Relaxed surfaces of CuBF6 (P21/c)

Miller indices refer to the conventional cell with roughly a = 10.3 Å, b = 4.9 Å, c = 6.9 Å, beta = 81.6°. A slab's termination, or an adsorbate's site, needn't be the most stable one. Unless it was free, the lattice is the bulk crystal's, which may come from another functional.

A (110) slab (12 B, 12 Cu and 72 F atoms), relaxed in r2SCAN+rVV10 with the first 46 atoms held:
96
Lattice="6.8643 0 0 1.4855 11.3371 0 0 0 28.9033" pbc="T T F"
F 1.367 8.3 11.294
F 6.482 3.145 11.448
F 1.192 5.537 11.459
F 5.776 7.127 11.516
B 6.936 1.944 11.777
F 4.624 5.244 12.077
F 6.159 9.685 12.108
F 3.726 1.93 12.437
F 3.677 8.827 12.406
B 1.414 5.23 12.737
F 2.574 0.047 12.998
F 0.293 1.637 13.055
F 1.867 4.029 13.066
F 1.605 10.211 13.22
F 2.344 6.294 13.273
B 3.504 1.135 13.483
F 7.001 5.49 13.485
F 4.781 0.391 13.756
Cu 3.31 9.881 13.921
Cu 6.742 9.899 13.883
F 7.109 8.059 14.025
F 5.3 3.453 14.282
F 4.799 6.865 14.321
F 3.05 1.64 14.622
F 5.037 9.565 14.582
F 2.726 8.371 14.878
Cu 3.093 6.532 15.021
Cu 6.525 6.55 14.983
F 3.569 4.702 15.148
B 4.846 3.958 15.42
F 2.834 10.94 15.418
F 7.492 10.136 15.631
F 1.367 6.219 15.683
F 6.482 1.064 15.837
F 1.192 3.456 15.848
F 5.776 5.046 15.905
B 1.558 11.2 16.166
F 4.624 3.163 16.467
F 6.159 7.603 16.497
F 3.677 6.746 16.795
F 5.211 11.186 16.826
B 1.414 3.149 17.126
F 4.06 9.303 17.387
F 1.779 10.893 17.444
F 1.867 1.948 17.456
F 1.605 8.13 17.609
F 1.238 7.673 7.046
F 4.632 0.203 7.787
F 3.718 3.92 7.843
B 1.419 7.334 8.32
F 2.599 2.063 8.548
F 1.829 6.114 8.638
F 0.244 0.848 8.771
B 3.604 3.17 8.93
F 2.39 8.358 8.875
F 7.003 7.615 9.052
F 4.871 2.443 9.157
Cu 5.312 0.592 9.389
Cu 1.894 0.692 9.615
F 7.168 10.119 9.683
F 5.302 5.552 9.887
F 4.808 8.916 9.903
F 3.18 3.696 10.078
F 3.618 0.33 10.187
F 2.808 10.462 10.446
Cu 3.103 8.61 10.631
Cu 6.534 8.63 10.59
F 3.564 6.78 10.769
B 4.852 6.045 11.036
F 1.418 1.774 11.052
F 6.109 0.901 11.185
F 2.24 4.192 17.718
F 6.932 3.319 17.851
B 4.983 10.386 17.867
F 6.271 9.65 18.134
Cu 3.301 7.801 18.313
Cu 6.733 7.82 18.273
F 7.028 5.968 18.457
F 4.732 4.764 18.717
F 5.17 1.397 18.825
F 5.027 7.514 19
F 4.533 10.879 19.016
F 2.667 6.311 19.22
Cu 6.455 4.401 19.289
Cu 3.038 4.501 19.514
F 3.479 2.65 19.746
F 2.832 8.815 19.851
B 4.746 1.923 19.973
F 7.445 8.072 20.028
F 1.242 4.245 20.132
F 8.006 10.316 20.265
F 5.751 3.03 20.355
B 1.553 9.096 20.583
F 4.631 1.173 21.061
F 3.718 4.891 21.116
F 1.733 8.757 21.857

A (210) slab (12 B, 12 Cu and 72 F atoms), relaxed in r2SCAN+rVV10 with the first 48 atoms held:
96
Lattice="6.8643 0 0 1.4855 14.118 0 0 0 28.5426" pbc="T T F"
F 1.367 6.824 11.297
F 5.037 10.347 11.291
F 1.867 2.213 11.653
B 1.414 3.457 11.714
F 4.536 13.577 12.389
F 7.001 3.472 12.506
F 3.677 6.979 12.518
F 6.159 7.887 12.501
F 7.492 10.563 12.465
F 2.834 11.394 12.512
F 5.3 1.288 12.629
F 2.344 4.302 12.553
B 1.558 11.408 13.304
F 7.968 12.652 13.365
F 4.799 4.519 13.727
F 1.605 8.042 13.721
F 3.569 2.206 13.841
F 7.109 5.746 13.817
B 4.846 1.414 13.868
F 4.06 9.225 13.875
F 5.211 11.19 13.927
F 1.192 0.804 14.119
Cu 3.093 3.984 14.289
Cu 6.525 4.013 14.258
Cu 3.31 7.509 14.285
Cu 6.742 7.538 14.254
F 1.779 10.719 14.424
F 4.624 0.333 14.616
F 5.776 2.297 14.667
F 2.726 5.777 14.725
F 6.266 9.317 14.702
B 4.99 10.109 14.674
F 1.367 3.481 14.821
F 5.037 7.004 14.815
B 1.414 0.115 15.238
F 3.353 12.989 15.178
F 4.536 10.235 15.913
F 0.137 0.129 16.03
F 3.677 3.636 16.042
F 6.159 4.544 16.025
F 7.492 7.22 15.989
F 2.834 8.051 16.037
F 2.344 0.959 16.078
F 6.785 12.063 16.154
B 1.558 8.065 16.829
F 1.104 9.309 16.889
F 1.605 4.699 17.246
F 4.799 1.176 17.252
F 1.268 7.499 7.043
F 1.818 5.544 8.136
B 1.428 6.81 8.17
F 7.01 6.905 8.941
F 5.25 4.822 8.996
F 2.408 7.613 9.003
F 6.045 11.061 9.04
F 1.654 11.316 10.125
F 4.803 7.822 10.161
B 4.861 4.788 10.263
F 7.126 9.069 10.328
F 3.662 0.412 10.372
F 3.545 5.513 10.382
F 4.01 12.562 10.359
F 1.186 4.13 10.585
Cu 6.532 7.355 10.726
Cu 6.735 10.87 10.674
Cu 3.1 7.311 10.757
Cu 3.329 10.877 10.804
F 4.702 3.62 10.888
F 5.781 5.62 11.108
F 2.771 9.127 11.106
F 6.255 12.681 11.135
B 5 13.458 11.14
F 7.065 2.395 17.436
F 4.054 5.902 17.435
B 6.321 12.182 17.402
F 5.065 12.96 17.407
Cu 6.506 0.645 17.739
F 5.133 7.903 17.655
Cu 3.303 4.168 17.816
Cu 6.736 4.212 17.786
Cu 3.101 0.652 17.869
F 1.785 7.392 17.957
F 2.709 2.454 18.215
F 6.291 6.01 18.161
F 6.174 11.111 18.17
F 7.311 13.078 18.183
B 4.975 6.734 18.28
F 1.318 0.207 18.418
F 5.032 3.701 18.381
F 3.791 0.461 19.503
F 0.563 3.91 19.54
F 4.585 6.7 19.547
F 2.826 4.618 19.601
B 1.543 4.712 20.373
F 1.153 5.979 20.407
F 1.703 4.023 21.499

A (210) slab (12 B, 12 Cu and 72 F atoms), relaxed in r2SCAN+rVV10 with the first 40 atoms held:
96
Lattice="6.8643 0 0 1.4855 14.118 0 0 0 24.7306" pbc="T T F"
F 4.536 13.577 10.483
F 7.001 3.472 10.6
F 2.344 4.302 10.647
F 3.677 6.979 10.611
F 6.159 7.887 10.595
F 7.492 10.563 10.559
F 2.834 11.394 10.606
F 5.3 1.288 10.723
B 1.558 11.408 11.398
F 7.968 12.652 11.459
F 4.799 4.519 11.821
F 1.605 8.042 11.815
F 3.569 2.206 11.935
F 7.109 5.746 11.911
B 4.846 1.414 11.962
F 4.06 9.225 11.969
F 5.211 11.19 12.021
F 1.192 0.804 12.213
Cu 6.742 7.538 12.348
Cu 3.093 3.984 12.383
Cu 6.525 4.013 12.352
Cu 3.31 7.509 12.379
F 1.779 10.719 12.518
F 4.624 0.333 12.71
F 5.776 2.297 12.761
F 2.726 5.777 12.819
F 6.266 9.317 12.796
B 4.99 10.109 12.768
F 1.367 3.481 12.915
F 5.037 7.004 12.909
B 1.414 0.115 13.332
F 3.353 12.989 13.272
F 4.536 10.235 14.007
F 0.137 0.129 14.124
F 3.677 3.636 14.136
F 6.159 4.544 14.119
F 7.492 7.22 14.083
F 2.834 8.051 14.131
F 2.344 0.959 14.172
F 6.785 12.063 14.248
F 7.825 13.751 7.006
F 2.533 7.755 7.136
F 6.004 11.004 7.14
F 5.953 6.098 7.267
F 5.257 3.945 7.79
F 6.632 1.704 7.898
B 6.718 0.402 8.001
B 5.166 5.22 8.091
F 3.787 5.634 8.136
F 1.646 11.227 8.196
F 7.096 8.982 8.339
F 4.782 7.976 8.415
F 3.715 0.347 8.458
F 4.031 12.512 8.456
F 1.225 4.092 8.677
Cu 3.064 7.372 8.796
Cu 6.724 10.799 8.758
Cu 6.466 7.321 8.861
Cu 3.313 10.83 8.915
F 1.837 13.976 9.09
F 1.336 6.742 9.223
B 4.998 13.4 9.241
F 2.695 9.126 9.333
F 6.247 12.607 9.269
F 5.711 5.583 9.396
F 5.026 10.322 9.424
F 1.88 2.193 9.799
B 1.41 3.432 9.824
B 1.561 8.091 14.906
F 1.091 9.329 14.931
F 4.81 1.2 15.307
F 4.124 5.939 15.335
F 0.276 2.396 15.398
F 1.635 4.781 15.507
B 6.323 12.24 15.49
F 5.074 13.034 15.462
F 2.62 11.664 15.641
Cu 6.522 0.693 15.815
Cu 3.37 4.201 15.87
Cu 6.771 4.151 15.934
Cu 3.111 0.723 15.972
F 1.746 7.431 16.054
F 5.054 3.546 16.315
F 6.12 11.176 16.272
F 7.29 13.128 16.274
F 2.74 2.541 16.391
F 1.325 0.296 16.535
F 6.049 5.889 16.595
B 4.67 6.303 16.64
B 3.117 11.12 16.729
F 3.204 9.819 16.832
F 4.579 7.578 16.94
F 3.883 5.424 17.464
F 3.832 0.519 17.59
F 0.438 3.768 17.594
F 3.496 11.89 17.724

A (100) slab (8 B, 8 Cu and 48 F atoms), relaxed in r2SCAN+rVV10 with the first 36 atoms held:
64
Lattice="4.8576 0 0 0 6.8643 0 0 0 33.1351" pbc="T T F"
F 2.11 0.245 11.122
F 0.319 3.677 11.122
F 2.747 2.726 11.769
F 4.539 6.159 11.769
F 0.46 1.605 12.722
Cu 1.236 3.31 12.723
F 1.968 5.037 12.722
Cu 1.193 6.742 12.723
F 2.671 0.628 13.687
F 4.615 4.06 13.687
F 2.134 2.834 14.322
F 0.295 6.266 14.322
B 2.699 1.558 14.877
B 4.587 4.99 14.877
F 3.985 1.779 15.147
F 3.301 5.211 15.147
F 1.887 1.104 15.821
F 0.542 4.536 15.821
F 2.971 3.353 17.314
F 4.316 6.785 17.314
F 0.872 2.678 17.988
F 1.557 6.11 17.988
B 2.158 2.899 18.258
B 0.27 6.331 18.258
F 2.723 1.623 18.813
F 4.563 5.055 18.813
F 0.242 0.397 19.448
F 2.186 3.829 19.448
Cu 3.622 1.147 20.412
F 4.397 2.852 20.413
Cu 3.664 4.579 20.412
F 2.889 6.284 20.413
F 2.11 1.73 21.366
F 0.319 5.162 21.366
F 4.539 0.78 22.013
F 2.747 4.212 22.013
F 3.084 1.85 7.093
F 4.202 5.282 7.093
F 0.937 1.232 7.649
F 1.492 4.664 7.649
B 2.212 1.425 7.99
B 0.217 4.857 7.99
F 2.698 0.134 8.587
F 4.589 3.567 8.587
F 2.197 2.359 9.182
F 0.232 5.792 9.182
F 4.399 1.366 10.16
Cu 3.665 3.094 10.168
F 2.887 4.798 10.16
Cu 3.621 6.526 10.168
Cu 1.192 1.363 22.967
F 0.459 3.09 22.975
Cu 1.236 4.795 22.967
F 1.97 6.523 22.975
F 2.661 2.097 23.953
F 4.626 5.529 23.953
F 0.269 0.89 24.548
F 2.16 4.322 24.548
B 2.646 3.032 25.145
B 4.64 6.464 25.145
F 3.921 3.225 25.487
F 3.366 6.657 25.487
F 1.773 2.607 26.042
F 0.655 6.039 26.042
